Relaxed structures from a DFT study of gaseous Se(NH2)(OiPr); name: amido(isopropoxo)selenium

They can include metastable forms and fragments. An ion may have rearranged or come apart. Learned potentials proposed many of the starting structures.

The neutral form of Se(NH2)(OiPr) (3 C, 9 H, 1 N, 1 O and 1 Se atoms, singlet), relaxed in ωB97X-D3(BJ):
15
pbc="F F F"
Se -0.521 -2.27 0.367
N 1.088 -2.893 -0.149
H 1.882 -2.368 0.191
H 1.16 -3.1 -1.136
C 0.136 1.446 -1.034
C -0.072 0.429 0.079
C -0.951 0.958 1.204
O -0.672 -0.726 -0.534
H 0.615 2.357 -0.641
H 0.773 1.027 -1.827
H -0.832 1.725 -1.479
H 0.914 0.138 0.491
H -1.937 1.25 0.809
H -0.488 1.838 1.68
H -1.096 0.189 1.978

The cation of Se(NH2)(OiPr) (3 C, 9 H, 1 N, 1 O and 1 Se atoms, charge +1, doublet), relaxed in ωB97X-D3(BJ):
15
pbc="F F F"
Se -0.189 -1.215 -1.385
N -0.124 -2.92 -0.999
H 0.307 -3.191 -0.121
H -0.128 -3.597 -1.753
C 0.528 1.687 -0.59
C 0.444 0.661 0.523
C -0.867 0.644 1.283
O 0.712 -0.707 -0.018
H 0.467 2.698 -0.159
H 1.479 1.61 -1.138
H -0.318 1.596 -1.296
H 1.294 0.768 1.212
H -1.726 0.509 0.603
H -1.001 1.607 1.797
H -0.877 -0.152 2.041

The anion of Se(NH2)(OiPr) (3 C, 9 H, 1 N, 1 O and 1 Se atoms, charge -1, doublet), relaxed in ωB97X-D3(BJ):
15
pbc="F F F"
Se -0.303 -1.824 -1.41
N 0.196 -3.711 -1.194
H -0.58 -4.246 -0.817
H 0.978 -3.805 -0.554
C -0.217 2.326 -0.294
C 0.043 0.823 -0.102
C 0.157 0.483 1.394
O -0.956 0.091 -0.718
H 0.579 2.946 0.159
H -0.277 2.558 -1.37
H -1.183 2.601 0.166
H 1.039 0.597 -0.559
H -0.8 0.702 1.9
H 0.964 1.052 1.895
H 0.361 -0.594 1.505
